Relaxed structures: I4/mmm TiGa3(001) on Fm-3m Al(100)

5 cells of TiGa3(001) on 9 of Al(100), with [2-10] along [011]; the film is strained by +0.6% and +0.6% in the plane and −0.2% along its normal. The learned potential PET-MAD placed the film on the substrate, for up to three pairs of terminations. DFT then relaxed up to 6 Å on each side of the interface, with the rest of the substrate held and the rest of the film rigid, and the same atoms of each slab alone.

The interface (54 Al, 45 Ga and 15 Ti atoms), relaxed in r2SCAN+rVV10:
114
Lattice="8.4381 0 0 0 8.4381 0 0 0 38.4" pbc="T T F"
Al 1.404 1.403 7.648
Al 4.217 1.403 7.648
Al 7.029 1.403 7.648
Al 1.404 4.216 7.648
Al 4.217 4.216 7.648
Al 7.029 4.216 7.648
Al 1.404 7.028 7.648
Al 4.217 7.028 7.648
Al 7.029 7.028 7.648
Al 2.81 2.811 9.677
Al 5.623 2.811 9.677
Al 8.435 2.811 9.677
Al 2.81 5.624 9.677
Al 5.623 5.624 9.677
Al 8.435 5.624 9.677
Al 2.81 8.436 9.677
Al 5.623 8.436 9.677
Al 8.435 8.436 9.677
Al 1.406 1.406 11.691
Al 4.219 1.406 11.691
Al 7.031 1.406 11.691
Al 1.406 4.219 11.691
Al 4.219 4.219 11.691
Al 7.031 4.219 11.691
Al 1.406 7.032 11.691
Al 4.219 7.032 11.691
Al 7.031 7.032 11.691
Al 2.782 0.002 13.649
Al 5.651 0.001 13.65
Al 8.434 2.785 13.647
Al 0 5.653 13.646
Al 8.436 0 13.729
Al 2.829 2.816 13.673
Al 5.622 2.829 13.677
Al 2.812 5.613 13.677
Al 5.606 5.624 13.675
Al 4.317 1.384 15.525
Al 1.384 4.132 15.523
Al 7.054 4.307 15.525
Al 4.112 7.064 15.526
Al 1.543 1.307 15.699
Al 7.148 1.534 15.718
Al 1.277 6.905 15.719
Al 6.884 7.131 15.697
Al 4.216 4.225 15.811
Al 8.426 0.003 17.723
Al 0.591 2.78 17.737
Al 7.814 5.67 17.745
Al 5.714 0.606 17.793
Al 3.395 2.159 17.812
Al 6.188 3.328 17.786
Al 2.216 5.118 17.791
Al 5.015 6.287 17.816
Al 2.698 7.837 17.795
Ga 7.542 1.677 19.743
Ga 0.867 6.77 19.747
Ga 4.205 0.004 19.932
Ti 1.676 0.907 19.878
Ga 2.538 3.457 19.888
Ga 5.873 4.988 19.889
Ti 6.733 7.54 19.879
Ti 5.038 2.48 20.032
Ti 8.425 4.223 19.959
Ti 3.371 5.965 20.033
Ga 8.423 0.005 22.058
Ga 5.91 0.842 22.118
Ga 3.357 1.693 22.12
Ga 0.822 2.535 22.082
Ga 6.736 3.362 22.114
Ga 4.204 4.224 22.135
Ga 1.672 5.085 22.115
Ga 7.587 5.913 22.082
Ga 5.05 6.754 22.121
Ga 2.498 7.605 22.119
Ti 4.204 0.005 24.276
Ga 1.669 0.843 24.262
Ti 7.587 1.69 24.265
Ga 5.051 2.537 24.3
Ti 2.509 3.372 24.271
Ga 8.423 4.223 24.273
Ti 5.899 5.075 24.271
Ga 3.357 5.91 24.3
Ti 0.821 6.757 24.265
Ga 6.738 7.604 24.262
Ga 5.893 0.849 26.45
Ga 0.83 2.537 26.45
Ga 4.205 4.224 26.45
Ga 7.581 5.912 26.45
Ga 2.518 7.6 26.45
Ga 8.423 0.004 26.451
Ga 3.36 1.692 26.451
Ga 6.735 3.38 26.451
Ga 1.672 5.067 26.451
Ga 5.048 6.755 26.451
Ti 1.672 0.848 28.544
Ti 5.047 2.535 28.544
Ti 8.422 4.223 28.544
Ti 3.36 5.911 28.544
Ti 6.735 7.598 28.544
Ga 4.206 0.006 28.645
Ga 7.581 1.693 28.645
Ga 2.518 3.381 28.645
Ga 5.893 5.068 28.645
Ga 0.83 6.756 28.645
Ga 8.423 0.009 30.773
Ga 5.891 0.856 30.767
Ga 3.361 1.697 30.773
Ga 0.828 2.544 30.767
Ga 6.736 3.385 30.773
Ga 4.203 4.232 30.767
Ga 1.673 5.072 30.773
Ga 7.578 5.919 30.767
Ga 5.048 6.76 30.773
Ga 2.515 7.607 30.767

The strained slab of I4/mmm TiGa3(001) alone (45 Ga and 15 Ti atoms), relaxed in r2SCAN+rVV10:
60
Lattice="8.4381 0 0 0 8.4381 0 0 0 25.6" pbc="T T F"
Ga 4.2 0.006 7.209
Ga 7.579 1.693 7.21
Ga 5.886 5.072 7.248
Ga 0.82 6.757 7.209
Ga 2.513 3.379 7.25
Ti 1.668 0.844 7.563
Ti 5.049 2.532 7.568
Ti 8.418 4.225 7.569
Ti 3.349 5.919 7.568
Ti 6.73 7.606 7.563
Ga 8.419 0.006 9.625
Ga 5.888 0.853 9.625
Ga 3.359 1.691 9.628
Ga 0.823 2.538 9.629
Ga 6.733 3.38 9.63
Ga 4.2 4.227 9.633
Ga 1.667 5.072 9.629
Ga 7.577 5.915 9.628
Ga 5.041 6.76 9.628
Ga 2.511 7.601 9.625
Ga 1.666 0.851 11.79
Ga 5.042 2.538 11.793
Ga 8.417 4.227 11.793
Ga 3.353 5.915 11.793
Ga 6.729 7.602 11.789
Ti 4.198 0.007 11.855
Ti 7.574 1.694 11.855
Ti 2.51 3.382 11.859
Ti 5.885 5.071 11.859
Ti 0.822 6.759 11.855
Ga 8.416 0.007 14.018
Ga 5.887 0.852 14.016
Ga 3.354 1.695 14.018
Ga 0.824 2.54 14.016
Ga 6.729 3.383 14.018
Ga 4.199 4.228 14.016
Ga 1.666 5.07 14.018
Ga 7.574 5.915 14.016
Ga 5.041 6.758 14.018
Ga 2.511 7.603 14.016
Ti 1.666 0.851 16.11
Ti 5.041 2.538 16.11
Ti 8.416 4.226 16.11
Ti 3.353 5.914 16.11
Ti 6.728 7.601 16.11
Ga 4.199 0.009 16.211
Ga 7.574 1.696 16.211
Ga 2.512 3.384 16.211
Ga 5.887 5.071 16.211
Ga 0.824 6.759 16.211
Ga 8.417 0.012 18.34
Ga 5.884 0.859 18.334
Ga 3.354 1.7 18.34
Ga 0.821 2.547 18.334
Ga 6.729 3.388 18.34
Ga 4.197 4.235 18.334
Ga 1.667 5.075 18.34
Ga 7.572 5.922 18.334
Ga 5.042 6.763 18.34
Ga 2.509 7.61 18.334

The interface (54 Al, 45 Ga and 15 Ti atoms), relaxed in r2SCAN+rVV10:
114
Lattice="8.4381 0 0 0 8.4381 0 0 0 38.4" pbc="T T F"
Al 1.404 1.403 7.66
Al 4.217 1.403 7.66
Al 7.029 1.403 7.66
Al 1.404 4.216 7.66
Al 4.217 4.216 7.66
Al 7.029 4.216 7.66
Al 1.404 7.028 7.66
Al 4.217 7.028 7.66
Al 7.029 7.028 7.66
Al 2.81 2.811 9.689
Al 5.623 2.811 9.689
Al 8.435 2.811 9.689
Al 2.81 5.624 9.689
Al 5.623 5.624 9.689
Al 8.435 5.624 9.689
Al 2.81 8.436 9.689
Al 5.623 8.436 9.689
Al 8.435 8.436 9.689
Al 1.406 1.406 11.703
Al 4.219 1.406 11.703
Al 7.031 1.406 11.703
Al 1.406 4.219 11.703
Al 4.219 4.219 11.703
Al 7.031 4.219 11.703
Al 1.406 7.032 11.703
Al 4.219 7.032 11.703
Al 7.031 7.032 11.703
Al 0.002 2.816 13.707
Al 2.809 2.807 13.71
Al 5.627 2.812 13.729
Al 0.004 5.635 13.693
Al 2.801 5.626 13.697
Al 5.62 5.633 13.711
Al 0.01 8.436 13.696
Al 2.807 8.427 13.695
Al 5.634 8.43 13.71
Al 4.197 1.382 15.641
Al 7.05 1.386 15.647
Al 4.202 4.233 15.642
Al 7.058 4.239 15.644
Al 1.403 1.377 15.656
Al 1.402 4.25 15.654
Al 1.401 7.033 15.677
Al 4.195 7.041 15.655
Al 7.061 7.019 15.661
Al 5.626 2.814 17.438
Al 2.803 2.763 17.508
Al 0.011 2.859 17.52
Al 5.574 5.633 17.509
Al 5.672 8.428 17.513
Al 0.035 0.051 17.595
Al 2.777 5.575 17.575
Al 8.387 5.668 17.646
Al 2.862 8.388 17.626
Ga 1.387 6.97 19.756
Ga 7.232 7.788 19.839
Ga 4.705 0.239 19.899
Ga 2.211 1.118 19.874
Ga 8.117 1.862 19.887
Ga 3.08 3.641 19.902
Ga 0.548 4.385 19.872
Ga 6.491 5.252 19.897
Ga 3.971 6.145 19.853
Ga 5.596 2.743 19.951
Ti 0.546 0.212 21.925
Ti 7.285 3.595 21.949
Ti 2.215 5.283 21.926
Ti 5.6 6.969 21.938
Ga 6.449 1.053 22.034
Ti 3.914 1.902 21.951
Ga 1.38 2.748 22.043
Ga 4.752 4.444 22.037
Ga 8.136 6.129 22.008
Ga 3.062 7.807 22.013
Ga 4.755 0.214 24.138
Ga 2.225 1.059 24.137
Ga 8.131 1.901 24.147
Ga 5.6 2.748 24.145
Ga 3.069 3.595 24.147
Ga 0.536 4.438 24.136
Ga 6.445 5.283 24.138
Ga 3.909 6.126 24.144
Ga 1.38 6.967 24.134
Ga 7.291 7.808 24.142
Ti 6.443 1.061 26.279
Ti 1.38 2.748 26.279
Ti 4.755 4.436 26.279
Ti 8.131 6.124 26.279
Ti 3.068 7.811 26.279
Ga 0.536 0.217 26.359
Ga 3.912 1.904 26.359
Ga 7.287 3.592 26.359
Ga 2.224 5.28 26.359
Ga 5.599 6.967 26.359
Ga 4.762 0.219 28.507
Ga 2.228 1.059 28.507
Ga 8.137 1.907 28.507
Ga 5.604 2.746 28.507
Ga 3.075 3.594 28.507
Ga 0.541 4.434 28.507
Ga 6.45 5.282 28.507
Ga 3.916 6.122 28.507
Ga 1.387 6.97 28.507
Ga 7.291 7.809 28.507
Ti 0.544 0.211 30.557
Ti 3.919 1.898 30.557
Ti 7.294 3.586 30.557
Ti 2.231 5.274 30.557
Ti 5.606 6.961 30.557
Ga 6.448 1.049 30.737
Ga 1.385 2.737 30.737
Ga 4.76 4.425 30.737
Ga 8.135 6.112 30.737
Ga 3.072 7.8 30.737

The strained slab of I4/mmm TiGa3(001) alone (45 Ga and 15 Ti atoms), relaxed in r2SCAN+rVV10:
60
Lattice="8.4381 0 0 0 8.4381 0 0 0 24" pbc="T T F"
Ga 4.756 0.218 6.531
Ga 2.224 1.062 6.53
Ga 8.131 1.906 6.532
Ga 5.599 2.75 6.533
Ga 3.068 3.593 6.532
Ga 0.536 4.438 6.529
Ga 6.443 5.281 6.531
Ga 3.912 6.125 6.531
Ga 1.381 6.968 6.53
Ga 7.286 7.814 6.531
Ga 1.38 2.748 8.649
Ga 8.131 6.124 8.649
Ga 3.068 7.811 8.649
Ti 0.537 0.217 8.719
Ga 6.443 1.061 8.651
Ti 3.911 1.905 8.72
Ti 7.287 3.593 8.719
Ga 4.756 4.436 8.65
Ti 2.224 5.28 8.719
Ti 5.599 6.968 8.719
Ga 4.755 0.216 10.855
Ga 2.224 1.06 10.855
Ga 8.131 1.904 10.855
Ga 5.599 2.748 10.855
Ga 3.068 3.592 10.855
Ga 0.536 4.436 10.855
Ga 6.443 5.279 10.855
Ga 3.912 6.123 10.855
Ga 1.38 6.967 10.855
Ga 7.287 7.811 10.855
Ti 6.442 1.06 13.002
Ti 1.379 2.748 13.002
Ti 4.755 4.436 13.002
Ti 8.13 6.123 13.002
Ti 3.067 7.811 13.002
Ga 0.536 0.216 13.082
Ga 3.911 1.904 13.082
Ga 7.286 3.591 13.082
Ga 2.223 5.279 13.082
Ga 5.598 6.967 13.082
Ga 4.761 0.219 15.23
Ga 2.228 1.058 15.23
Ga 8.137 1.906 15.23
Ga 5.603 2.746 15.23
Ga 3.074 3.594 15.23
Ga 0.54 4.434 15.23
Ga 6.449 5.282 15.23
Ga 3.915 6.121 15.23
Ga 1.386 6.969 15.23
Ga 7.291 7.809 15.23
Ti 0.543 0.21 17.28
Ti 3.918 1.898 17.28
Ti 7.293 3.586 17.28
Ti 2.23 5.273 17.28
Ti 5.606 6.961 17.28
Ga 6.447 1.049 17.46
Ga 1.384 2.737 17.46
Ga 4.76 4.424 17.46
Ga 8.135 6.112 17.46
Ga 3.072 7.799 17.46
